Relaxed structures from a DFT study of interstitial H in amorphous In-Ga-Zn oxide (In:Ga:Zn = 4:1:1)

They can include metastable forms and reference structures, such as a clean host or a free molecule. Learned potentials proposed many of the starting structures, and made any amorphous part.

A periodic cell (Ga12HIn48O102Zn12, charge +1), relaxed in r2SCAN:
175
Lattice="13.1555 0 0 0 13.1555 0 0 0 13.1555" pbc="T T T"
O 1.143 0.6 0.197
O 5.008 3.388 0.237
In 3.407 7.403 0.227
In 8.812 3.676 0.482
In 7.095 6.886 0.459
O 9.642 11.082 0.594
O 2.427 5.548 0.702
Ga 11.451 1.47 0.81
In 6.027 1.605 0.837
O 2.498 11.503 0.895
O 9.629 1.703 1.009
O 11.942 5.112 1.083
In 10.431 6.591 1.122
O 0.885 8.095 1.146
In 3.02 0.447 1.156
O 11.653 12.852 1.234
In 0.425 11.962 1.282
O 5.45 10.942 1.444
O 7.457 0.127 1.581
In 3.774 4.222 1.619
O 8.836 7.921 1.59
In 0.538 6.061 1.654
O 7.367 2.994 1.867
In 3.68 10.054 2.035
O 6.426 5.876 2.117
O 2.789 2.411 2.224
O 9.633 4.671 2.162
O 12.042 2.436 2.29
O 3.743 7.933 2.276
O 4.798 0.536 2.446
In 10.458 11.421 2.498
Ga 11.485 4.173 2.631
O 12.394 10.645 2.583
O 1.303 0.099 2.906
In 8.605 1.451 2.888
O 11.929 7.179 2.888
In 6.325 12.065 2.915
O 0.698 4.453 3.078
H 2.517 7.402 3.066
In 0.104 8.838 3.098
In 0.835 2.275 3.152
In 7.731 4.769 3.272
O 8.51 10.87 3.297
In 5.188 6.961 3.448
O 3.917 5.12 3.5
O 6.304 8.741 3.502
In 8.378 8.685 3.487
O 2.048 10.112 3.458
O 1.777 7.187 3.73
O 10.128 0.004 3.815
In 3.848 1.677 3.962
O 7.34 0.314 4.287
O 8.701 6.501 4.296
O 8.407 3.035 4.428
O 11.163 4.629 4.428
O 5.164 11.081 4.387
O 5.429 2.838 4.522
In 2.125 5.078 4.583
In 10.82 6.828 4.63
In 1.636 11.978 4.562
O 10.178 8.866 4.665
O 6.273 5.61 4.822
Zn 8.672 12.125 4.803
O 12.887 1.994 4.963
O 2.3 2.847 5.006
In 11.699 0.36 5.117
O 3.104 0.235 5.241
In 2.47 8.818 5.161
Ga 5.889 9.526 5.284
O 4.536 8.13 5.42
O 0.207 8.79 5.394
Ga 5.115 4.344 5.538
O 12.915 11.878 5.472
Zn 9.514 4.088 5.566
In 6.992 1.925 5.678
O 7.504 8.569 5.77
Ga 7.424 6.669 5.893
In 12.473 3.811 5.979
O 0.682 5.347 5.987
O 2.669 10.737 6.053
In 4.484 12.115 6.176
O 3.71 5.236 6.364
In 9.344 9.249 6.539
Zn 12.67 10.215 6.535
O 8.841 11.356 6.51
Ga 1.925 1.981 6.633
O 8.439 5.336 6.713
O 11.372 6.657 6.67
In 0.3 7.17 6.848
O 5.75 0.557 6.876
O 2.39 7.671 6.891
O 5.854 10.671 6.931
O 6.032 3.535 6.992
O 10.685 3.627 7.041
Ga 4.231 7.027 7.023
O 11.178 0.34 7.137
O 8.379 1.221 7.06
O 6.148 6.752 7.382
O 1.466 0.418 7.52
O 0.551 2.984 7.48
O 11.044 9.9 7.635
Zn 10.447 11.755 7.728
In 7.484 12.554 7.664
Zn 10.001 1.969 7.798
O 3.282 2.569 7.858
Ga 2.384 10.74 7.89
Zn 12.923 12.913 7.935
In 10.09 5.72 8.046
O 9.022 7.914 8.159
O 0.593 10.802 8.153
O 3.649 12.086 8.242
In 5.253 1.938 8.393
In 7.089 4.692 8.437
In 3.096 4.571 8.473
O 3.849 6.536 8.839
O 3.372 9.475 8.813
O 0.425 7.256 8.903
Zn 7.149 7.81 8.86
In 5.104 10.676 9.096
O 9.091 11.986 9.188
Ga 0.35 3.169 9.271
O 8.975 4.493 9.256
In 2.484 0.385 9.385
In 10.46 8.706 9.534
O 6.517 12.263 9.461
O 11.913 12.339 9.525
O 6.571 2.949 9.595
O 6.756 9.517 9.627
O 9.871 1.643 9.719
O 1.373 4.695 9.664
In 2.258 7.933 9.655
O 11.978 3.981 9.861
O 6.918 6.182 10.027
O 10.575 6.593 9.982
O 4.304 1.134 10.114
Ga 10.328 13.069 10.101
O 0.914 1.68 10.201
In 12.541 6.005 10.213
In 0.082 10.827 10.3
Ga 7.906 10.871 10.277
O 4.002 4.276 10.462
O 12.146 9.113 10.55
Zn 8.028 2.286 10.619
O 1.74 12.078 10.636
In 4.989 6.113 10.767
Zn 8.931 5.424 10.944
O 9.334 9.812 10.882
Zn 10.893 2.854 10.98
O 1.546 9.291 11.172
O 4.659 11.234 11.201
Zn 5.679 13.033 11.203
O 3.022 6.863 11.335
In 4.089 2.567 11.671
O 9.2 3.44 11.688
In 1.964 5.065 11.726
O 7.324 11.526 11.94
O 10.243 13.009 11.89
O 0.285 6.363 12.008
In 2.742 10.835 11.982
O 7.12 1.188 12.059
Ga 0.746 1.808 12.069
O 2.096 3.078 12.323
O 12.111 2.172 12.387
In 13.014 8.555 12.444
O 7.21 8.709 12.677
In 5.828 10.21 12.684
O 12.948 10.821 12.653
Zn 11.257 11.629 12.712
O 4.44 0.74 12.783
O 5.228 6.479 12.792
O 8.755 5.806 12.863
In 9.224 9.211 12.906
O 11.024 8.137 13.04
In 8.492 12.928 12.976
O 3.874 9.37 13.073

A periodic cell (Ga12HIn48O102Zn12, charge +1), relaxed in r2SCAN:
175
Lattice="13.1555 0 0 0 13.1555 0 0 0 13.1555" pbc="T T T"
O 1.16 0.582 0.174
O 4.986 3.384 0.198
In 3.466 7.338 0.178
In 7.121 6.869 0.433
In 8.819 3.664 0.461
O 9.639 11.078 0.588
O 2.395 5.543 0.726
Ga 11.455 1.464 0.791
In 6.025 1.6 0.807
O 2.496 11.468 0.853
O 9.635 1.697 0.999
In 3.037 0.409 1.129
O 11.989 5.127 1.105
In 10.451 6.579 1.105
O 0.842 8.111 1.158
O 11.661 12.848 1.217
In 0.43 11.949 1.259
O 5.43 10.929 1.407
O 7.457 0.116 1.561
In 3.743 4.179 1.601
O 8.844 7.902 1.578
O 7.364 2.987 1.835
In 0.551 6.098 1.782
In 3.669 10.01 1.986
O 9.646 4.662 2.134
O 6.431 5.859 2.079
O 2.783 2.374 2.205
O 3.734 7.888 2.224
O 12.047 2.423 2.276
O 4.805 0.522 2.411
In 10.443 11.43 2.496
Ga 11.491 4.159 2.62
O 12.379 10.664 2.568
O 1.317 0.069 2.889
In 8.597 1.444 2.87
O 11.926 7.188 2.897
In 6.329 12.041 2.882
H 2.518 7.363 3.03
In 0.836 2.241 3.146
O 0.706 4.414 3.107
In 0.079 8.867 3.087
In 7.74 4.765 3.244
O 8.493 10.871 3.292
In 5.183 6.932 3.412
O 6.288 8.72 3.444
O 2.046 10.09 3.425
O 3.925 5.083 3.477
In 8.365 8.678 3.469
O 1.769 7.134 3.681
O 10.117 13.149 3.816
In 3.853 1.639 3.942
O 7.329 0.32 4.259
O 8.705 6.484 4.285
O 8.405 3.04 4.399
O 11.167 4.628 4.412
O 5.195 11.073 4.366
O 5.424 2.816 4.501
In 2.148 5.035 4.59
In 10.81 6.834 4.623
O 10.169 8.876 4.648
In 1.65 11.958 4.555
O 6.279 5.59 4.79
Zn 8.638 12.127 4.808
O 12.888 1.97 4.959
O 2.3 2.805 4.987
In 11.692 0.341 5.113
In 2.466 8.796 5.117
O 3.14 0.191 5.224
Ga 5.854 9.478 5.242
O 4.507 8.065 5.326
O 0.208 8.776 5.361
Zn 9.519 4.075 5.546
Ga 5.116 4.332 5.503
O 12.917 11.861 5.452
In 6.99 1.923 5.653
O 7.505 8.557 5.7
Ga 7.41 6.657 5.873
In 12.487 3.802 5.955
O 0.695 5.334 5.977
O 2.662 10.703 6.027
In 4.52 12.074 6.169
O 3.71 5.219 6.34
In 9.308 9.274 6.511
Zn 12.667 10.198 6.511
O 8.788 11.382 6.533
Ga 1.911 1.955 6.617
O 8.419 5.318 6.702
O 11.383 6.676 6.654
In 0.316 7.16 6.818
O 5.801 0.522 6.876
O 2.4 7.673 6.861
O 5.71 10.487 6.905
O 8.467 1.278 6.972
O 6.007 3.529 6.972
O 10.704 3.654 7.018
Ga 4.229 7.024 6.991
O 11.196 0.324 7.139
O 6.125 6.799 7.33
O 1.469 0.385 7.493
O 0.555 2.974 7.472
O 11.026 9.903 7.606
Zn 10.445 11.753 7.714
In 7.584 12.709 7.742
Zn 10.059 2.005 7.802
O 3.275 2.527 7.816
Ga 2.398 10.687 7.865
Zn 12.936 12.867 7.917
In 10.074 5.756 8.008
O 9.013 7.918 8.118
O 0.603 10.757 8.128
O 3.657 12.044 8.221
In 5.226 1.927 8.375
In 3.152 4.537 8.44
In 7.157 4.568 8.428
O 3.859 6.525 8.819
Zn 7.132 7.772 8.818
O 3.353 9.445 8.845
O 0.466 7.191 8.87
In 5.122 10.613 9.049
O 9.056 4.464 9.233
O 9.121 12.02 9.203
Ga 0.41 3.174 9.269
In 2.491 0.334 9.357
O 6.801 2.707 9.4
O 6.536 12.206 9.434
In 10.441 8.725 9.506
O 11.949 12.296 9.522
O 6.778 9.475 9.628
O 9.967 1.634 9.706
O 1.487 4.638 9.704
In 2.277 7.869 9.665
O 12.051 4.003 9.877
O 6.951 6.104 9.957
O 10.534 6.615 9.96
O 4.309 1.089 10.091
Ga 10.398 13.063 10.109
O 0.931 1.65 10.18
O 4.328 4.102 10.208
In 12.495 6.051 10.176
In 0.098 10.767 10.274
Ga 7.905 10.863 10.256
O 12.166 9.044 10.503
Zn 8.108 2.198 10.638
O 1.744 12.031 10.611
In 5.01 6.024 10.705
Zn 8.938 5.41 10.911
O 9.358 9.842 10.872
Zn 10.935 2.88 10.964
O 1.555 9.225 11.181
O 4.671 11.202 11.166
Zn 5.673 13.004 11.178
O 3.018 6.716 11.323
In 4.087 2.56 11.62
O 9.226 3.419 11.672
In 1.801 5.063 11.81
In 2.758 10.79 11.942
O 7.326 11.511 11.925
O 10.257 13.018 11.895
O 7.126 1.165 12.048
Ga 0.762 1.778 12.041
O 0.201 6.383 11.987
O 2.112 3.076 12.283
O 12.138 2.174 12.378
In 13.003 8.55 12.451
O 12.94 10.802 12.622
O 4.442 0.735 12.749
O 5.278 6.449 12.711
O 7.224 8.694 12.658
In 5.834 10.188 12.655
Zn 11.257 11.62 12.707
O 8.776 5.788 12.834
In 9.226 9.209 12.894
O 11.013 8.136 13.023
O 3.888 9.317 13.027
In 8.495 12.906 12.964

A periodic cell (Ga12HIn48O102Zn12, charge +1), relaxed in r2SCAN:
175
Lattice="13.1555 0 0 0 13.1555 0 0 0 13.1555" pbc="T T T"
O 1.131 0.582 0.194
O 4.991 3.373 0.247
In 3.39 7.38 0.226
In 8.806 3.666 0.494
In 7.082 6.874 0.468
O 9.633 11.069 0.607
O 2.424 5.512 0.7
Ga 11.441 1.454 0.815
In 6.015 1.594 0.849
O 2.49 11.487 0.895
O 9.618 1.687 1.017
O 11.93 5.097 1.087
In 10.423 6.58 1.136
In 3.005 0.433 1.165
O 0.885 8.075 1.154
O 11.648 12.838 1.242
In 0.418 11.941 1.284
O 5.435 10.925 1.456
O 7.442 0.118 1.594
In 3.787 4.22 1.646
In 0.532 6.04 1.642
O 8.822 7.907 1.602
O 7.358 2.984 1.876
In 3.662 10.031 2.037
O 6.401 5.859 2.124
O 2.778 2.409 2.23
O 9.626 4.659 2.176
O 12.038 2.429 2.283
O 3.729 7.907 2.279
O 4.779 0.523 2.463
In 10.455 11.41 2.511
Ga 11.484 4.164 2.643
O 12.382 10.614 2.559
O 1.318 0.084 2.908
In 8.597 1.441 2.9
O 11.917 7.161 2.893
In 6.311 12.052 2.924
O 0.675 4.448 3.098
H 2.506 7.369 3.085
In 0.091 8.82 3.113
In 0.824 2.263 3.152
In 7.721 4.762 3.279
O 8.497 10.863 3.304
O 3.905 5.107 3.532
In 5.176 6.957 3.462
O 6.293 8.735 3.512
In 8.369 8.68 3.497
O 2.035 10.094 3.462
O 1.77 7.162 3.753
O 10.122 13.151 3.824
In 3.823 1.664 3.973
O 7.33 0.305 4.298
O 8.694 6.492 4.305
O 8.392 3.029 4.44
O 11.163 4.619 4.441
O 5.15 11.079 4.401
O 5.41 2.826 4.524
In 2.099 5.063 4.611
In 10.813 6.824 4.639
In 1.621 11.96 4.574
O 10.17 8.861 4.668
O 6.266 5.607 4.83
Zn 8.665 12.117 4.807
O 12.868 1.967 4.949
O 2.275 2.833 5.022
In 11.697 0.324 5.137
In 2.453 8.801 5.169
O 3.063 0.251 5.292
Ga 5.885 9.524 5.293
O 4.528 8.13 5.434
O 0.198 8.766 5.4
O 12.879 11.815 5.415
Ga 5.097 4.341 5.528
Zn 9.504 4.092 5.566
In 6.97 1.917 5.683
O 7.506 8.571 5.775
Ga 7.417 6.67 5.901
In 12.461 3.772 5.989
O 0.701 5.283 6.083
O 2.675 10.723 6.052
In 4.47 12.106 6.187
O 3.703 5.232 6.372
In 9.35 9.258 6.545
O 8.874 11.37 6.518
Ga 1.92 1.906 6.628
Zn 12.699 10.221 6.576
O 8.423 5.33 6.721
O 11.366 6.652 6.676
O 5.729 0.546 6.881
In 0.292 7.154 6.866
O 2.381 7.66 6.907
O 5.878 10.684 6.936
O 5.999 3.532 7
Ga 4.226 7.029 7.039
O 8.337 1.23 7.09
O 10.666 3.64 7.052
O 11.146 0.398 7.154
O 6.143 6.756 7.388
O 1.438 0.334 7.531
O 0.444 2.804 7.493
O 11.042 9.897 7.656
Zn 10.497 11.764 7.744
In 7.479 12.533 7.663
Zn 9.939 2.009 7.819
O 3.244 2.531 7.867
Ga 2.409 10.664 7.894
Zn 12.837 0.198 8.126
In 10.077 5.717 8.051
O 9.019 7.908 8.157
O 0.65 10.521 8.195
O 3.643 12.042 8.252
In 5.24 1.925 8.397
In 7.079 4.678 8.438
In 3.114 4.551 8.463
O 3.852 6.512 8.846
O 3.444 9.413 8.804
O 0.42 7.215 8.923
Zn 7.147 7.799 8.864
In 5.12 10.662 9.11
O 9.094 11.969 9.19
Ga 0.342 3.167 9.272
O 8.967 4.474 9.257
In 2.49 0.34 9.385
In 10.446 8.702 9.541
O 6.52 12.258 9.471
O 11.907 12.355 9.506
O 6.561 2.934 9.597
O 1.385 4.66 9.636
In 2.252 7.923 9.646
O 6.774 9.508 9.637
O 9.862 1.634 9.735
O 11.978 3.982 9.885
O 6.917 6.167 10.032
O 10.548 6.586 9.995
O 4.294 1.113 10.118
Ga 10.303 13.057 10.117
O 0.833 1.612 10.159
In 12.513 6.008 10.242
In 0.083 10.792 10.252
Ga 7.911 10.866 10.291
O 4.005 4.255 10.464
Zn 8.01 2.276 10.635
O 12.129 9.098 10.568
O 1.72 12.058 10.64
In 4.982 6.099 10.769
Zn 8.907 5.413 10.947
O 9.338 9.812 10.903
Zn 10.879 2.853 10.989
O 1.543 9.269 11.171
O 4.648 11.222 11.211
Zn 5.677 13.017 11.217
O 3.01 6.84 11.334
In 4.079 2.548 11.676
O 9.184 3.434 11.697
In 1.958 5.04 11.713
O 10.235 12.984 11.902
Ga 0.718 1.759 12.042
O 0.284 6.339 12.027
In 2.727 10.816 11.986
O 7.312 11.517 11.952
O 7.112 1.176 12.073
O 2.064 3.037 12.257
O 12.092 2.144 12.383
In 13.01 8.553 12.456
O 7.201 8.697 12.689
In 5.816 10.197 12.695
O 12.949 10.806 12.652
Zn 11.252 11.6 12.719
O 4.431 0.727 12.794
O 5.218 6.466 12.794
O 8.742 5.794 12.874
In 9.217 9.196 12.921
In 8.485 12.913 12.994
O 11.019 8.124 13.053
O 3.862 9.349 13.077

A periodic cell (Ga12HIn48O102Zn12, charge +1), relaxed in HSE06:
175
Lattice="13.1555 0 0 0 13.1555 0 0 0 13.1555" pbc="T T T"
O 1.158 0.59 0.196
In 3.545 7.302 0.187
O 4.897 3.384 0.258
In 8.801 3.679 0.49
In 7.143 6.889 0.465
O 9.618 11.098 0.619
O 2.369 5.581 0.74
Ga 11.432 1.485 0.829
In 5.992 1.629 0.827
O 2.461 11.466 0.859
O 9.621 1.733 1.062
In 10.454 6.615 1.143
In 3.018 0.4 1.151
O 11.983 5.178 1.172
O 0.751 8.133 1.218
O 11.645 12.871 1.243
In 0.405 11.967 1.28
O 5.364 10.921 1.465
O 7.422 0.129 1.584
In 3.604 4.145 1.634
O 8.859 7.915 1.624
O 7.34 3.002 1.84
In 0.548 6.129 1.859
In 3.596 9.98 1.969
O 9.621 4.676 2.148
O 6.456 5.906 2.109
O 3.733 7.876 2.219
O 2.738 2.333 2.258
O 12.052 2.465 2.283
O 4.778 0.544 2.425
In 10.427 11.457 2.521
Ga 11.437 4.172 2.636
O 12.352 10.688 2.596
O 1.273 0.059 2.92
In 8.559 1.46 2.893
In 6.268 12.079 2.9
O 11.898 7.21 2.962
O 0.792 4.414 3.104
H 2.509 7.356 3.054
In 0.028 8.892 3.124
In 0.804 2.242 3.195
In 7.723 4.781 3.264
O 8.525 10.864 3.323
In 5.165 6.925 3.427
O 2.033 10.086 3.448
O 3.904 5.077 3.472
O 6.289 8.691 3.489
In 8.353 8.688 3.502
O 1.77 7.135 3.703
O 10.108 0.004 3.851
In 3.824 1.624 3.984
O 7.315 0.342 4.269
O 8.692 6.462 4.334
O 8.362 3.058 4.419
O 11.156 4.637 4.426
O 5.297 11.099 4.45
O 5.374 2.791 4.584
In 2.16 5.022 4.622
In 1.641 11.949 4.572
In 10.784 6.837 4.668
O 10.131 8.857 4.706
O 6.257 5.58 4.809
Zn 8.606 12.13 4.824
O 12.82 1.997 4.973
O 2.269 2.77 5.034
In 11.682 0.339 5.14
In 2.443 8.794 5.134
O 3.173 0.114 5.195
O 4.47 8.06 5.316
Ga 5.839 9.457 5.276
O 0.193 8.77 5.395
O 12.918 11.877 5.483
Zn 9.489 4.096 5.566
Ga 5.122 4.327 5.563
In 6.969 1.912 5.682
O 7.492 8.561 5.734
Ga 7.379 6.659 5.893
In 12.455 3.817 5.985
O 0.677 5.329 5.966
O 2.631 10.688 6.052
In 4.519 12.05 6.216
O 3.704 5.213 6.366
In 9.273 9.301 6.542
Zn 12.65 10.202 6.535
O 8.729 11.399 6.57
Ga 1.884 2.013 6.698
O 11.386 6.647 6.681
O 8.388 5.337 6.751
In 0.319 7.14 6.835
O 5.788 0.517 6.927
O 2.388 7.669 6.867
O 8.451 1.28 6.991
O 6.017 3.53 7.019
O 10.677 3.652 7.022
Ga 4.205 7.028 6.998
O 5.609 10.412 6.961
O 11.191 0.311 7.157
O 6.084 6.844 7.322
O 1.463 0.434 7.548
O 0.521 3.014 7.522
O 10.993 9.926 7.624
Zn 10.398 11.768 7.74
Zn 10.053 2.001 7.82
O 3.283 2.577 7.838
In 7.575 12.746 7.804
Ga 2.378 10.676 7.887
Zn 12.933 12.846 7.933
In 10.037 5.809 8.027
O 9.003 7.949 8.145
O 0.584 10.786 8.154
O 3.628 12.033 8.255
In 5.206 1.935 8.41
In 7.19 4.52 8.47
In 3.17 4.556 8.492
O 3.847 6.534 8.842
Zn 7.102 7.778 8.812
O 0.476 7.174 8.884
O 3.299 9.45 8.909
In 5.089 10.593 9.084
O 9.096 12.033 9.247
Ga 0.422 3.197 9.324
O 9.084 4.487 9.262
In 2.471 0.315 9.403
O 6.829 2.652 9.395
In 10.416 8.757 9.537
O 6.51 12.184 9.458
O 11.934 12.306 9.564
O 9.97 1.639 9.732
O 1.52 4.638 9.749
In 2.26 7.861 9.72
O 6.74 9.465 9.669
O 6.936 6.085 9.931
O 12.081 4.031 9.958
O 10.525 6.651 9.964
O 4.27 1.111 10.117
Ga 10.384 13.07 10.145
O 0.947 1.672 10.23
O 4.367 4.086 10.229
In 12.47 6.087 10.19
In 0.075 10.775 10.302
Ga 7.861 10.857 10.291
O 12.143 9.062 10.52
O 1.724 12.015 10.64
Zn 8.098 2.186 10.691
In 5.016 6.013 10.704
Zn 8.939 5.425 10.941
O 9.314 9.837 10.903
Zn 10.919 2.898 10.986
O 1.521 9.219 11.222
O 4.645 11.195 11.208
Zn 5.632 13.006 11.203
O 3.033 6.702 11.35
In 4.038 2.577 11.657
O 9.204 3.427 11.709
In 1.759 5.1 11.848
O 10.198 13.033 11.925
O 0.18 6.422 11.983
In 2.734 10.771 11.958
O 7.285 11.514 11.957
O 7.096 1.166 12.09
Ga 0.743 1.801 12.086
O 2.078 3.118 12.324
O 12.116 2.173 12.411
In 12.973 8.572 12.487
O 12.904 10.82 12.649
O 5.336 6.465 12.684
In 5.803 10.206 12.713
Zn 11.229 11.658 12.742
O 4.412 0.758 12.776
O 7.21 8.741 12.763
O 8.776 5.804 12.862
In 9.212 9.235 12.934
O 10.984 8.156 13.041
O 3.866 9.301 13.04
In 8.447 12.895 12.993

A periodic cell (Ga12HIn48O102Zn12, charge +1), relaxed in r2SCAN:
175
Lattice="13.1555 0 0 0 13.1555 0 0 0 13.1555" pbc="T T T"
O 1.133 0.602 0.197
O 4.923 3.41 0.219
In 3.551 7.313 0.206
In 7.157 6.883 0.426
In 8.877 3.718 0.486
O 9.616 11.118 0.609
Ga 11.453 1.495 0.818
In 5.999 1.653 0.812
O 2.404 5.551 0.784
O 2.458 11.459 0.827
O 9.627 1.714 1.009
In 3.014 0.409 1.148
In 10.558 6.643 1.126
O 12.163 5.258 1.183
O 0.84 8.195 1.223
O 11.658 12.872 1.215
In 0.413 11.953 1.258
O 5.375 10.967 1.408
O 7.416 0.169 1.568
O 8.894 7.936 1.572
In 3.745 4.195 1.689
O 7.375 3.049 1.817
In 0.709 6.222 2.03
In 3.617 9.993 1.959
O 9.737 4.722 2.131
O 6.431 5.911 2.083
O 2.753 2.391 2.232
O 3.786 7.921 2.195
O 12.071 2.472 2.265
O 4.769 0.543 2.429
O 12.345 10.668 2.511
In 10.425 11.462 2.514
Ga 11.639 4.245 2.66
O 1.337 0.052 2.906
In 8.577 1.49 2.878
O 11.851 7.286 2.918
In 6.296 12.07 2.882
In 0.827 2.232 3.18
In 7.771 4.827 3.227
In 0.041 8.915 3.18
O 0.625 4.4 3.262
O 8.462 10.913 3.287
In 5.15 6.973 3.421
O 2.013 10.101 3.42
In 8.358 8.712 3.458
O 6.289 8.758 3.459
O 3.906 5.068 3.583
O 10.104 0.029 3.817
O 1.543 7.036 3.914
In 3.812 1.637 3.973
O 7.307 0.364 4.261
O 8.703 6.529 4.285
O 8.384 3.086 4.394
O 5.186 11.118 4.389
O 5.396 2.823 4.469
O 11.203 4.675 4.457
In 1.628 11.925 4.592
In 2.083 5.094 4.722
In 10.792 6.894 4.65
O 10.138 8.938 4.656
O 6.278 5.629 4.776
Zn 8.609 12.17 4.797
O 12.862 1.949 4.964
O 2.269 2.806 5.043
In 2.446 8.7 5.023
In 11.679 0.314 5.138
Ga 5.85 9.515 5.245
O 3.07 0.227 5.302
O 4.513 8.091 5.345
Ga 5.066 4.376 5.416
O 0.166 8.836 5.436
O 12.863 11.808 5.401
Zn 9.531 4.114 5.513
In 6.945 1.967 5.652
O 7.49 8.59 5.718
Ga 7.394 6.695 5.87
In 12.486 3.767 5.999
O 2.683 10.642 6.008
In 4.493 12.083 6.192
O 0.803 5.169 6.383
O 3.707 5.254 6.356
In 9.283 9.351 6.507
O 8.817 11.458 6.528
Ga 1.9 1.831 6.604
Zn 12.709 10.266 6.636
O 8.402 5.343 6.681
O 11.406 6.702 6.658
In 0.334 7.169 6.809
O 5.747 0.559 6.891
O 5.941 3.57 6.941
O 2.398 7.707 6.883
O 5.763 10.546 6.916
O 8.392 1.337 7
O 10.673 3.708 7.026
Ga 4.22 7.058 7.01
O 11.126 0.441 7.148
O 6.112 6.815 7.342
O 1.438 0.257 7.507
O 0.318 2.612 7.543
O 10.985 9.946 7.655
Zn 10.508 11.822 7.719
In 7.555 12.727 7.728
Zn 9.952 2.105 7.823
Ga 2.442 10.554 7.845
O 3.163 2.517 7.855
In 10.061 5.777 7.98
Zn 12.821 0.447 8.126
O 8.974 7.92 8.071
O 0.687 10.457 8.248
O 3.645 11.976 8.233
In 5.18 2.002 8.369
In 3.081 4.565 8.396
In 7.132 4.611 8.383
O 3.833 6.517 8.834
Zn 7.105 7.786 8.817
O 0.404 7.339 8.921
O 3.468 9.381 8.868
In 5.172 10.625 9.061
O 9.034 4.503 9.222
O 9.132 12.033 9.192
In 2.522 0.298 9.332
Ga 0.397 3.166 9.285
O 6.763 2.776 9.393
In 10.328 8.737 9.472
O 6.557 12.236 9.454
O 11.963 12.438 9.498
O 6.854 9.506 9.626
O 9.907 1.664 9.712
O 1.406 4.679 9.675
In 2.309 7.875 9.7
H 12.804 8.536 9.686
O 12.011 3.959 9.883
O 6.932 6.117 9.949
O 10.574 6.658 9.902
O 4.304 1.105 10.084
In 12.504 5.97 10.124
Ga 10.353 13.098 10.116
O 0.875 1.601 10.161
O 4.261 4.083 10.174
O 12.214 9.066 10.303
In 0.122 10.932 10.271
Ga 7.939 10.907 10.275
Zn 8.041 2.234 10.646
In 4.99 5.98 10.693
O 1.777 12.11 10.699
Zn 8.889 5.412 10.908
O 9.435 9.906 10.9
Zn 10.884 2.869 10.989
O 1.516 9.259 11.168
O 4.698 11.228 11.172
Zn 5.657 13.04 11.174
O 3.01 6.696 11.361
In 4.033 2.575 11.626
O 9.18 3.433 11.68
In 1.739 5.098 11.892
O 0.183 6.459 11.91
In 2.789 10.784 11.932
O 7.355 11.518 11.947
O 10.223 13.058 11.898
O 7.081 1.182 12.046
Ga 0.725 1.759 12.032
O 2.042 3.092 12.226
O 12.11 2.184 12.381
In 13.058 8.572 12.513
O 12.87 10.818 12.52
O 5.332 6.436 12.676
O 7.241 8.719 12.666
In 5.847 10.212 12.679
Zn 11.212 11.66 12.723
O 4.406 0.768 12.762
O 8.823 5.828 12.822
O 11.043 8.176 12.947
In 9.236 9.239 12.922
O 3.903 9.307 12.981
In 8.47 12.955 12.984
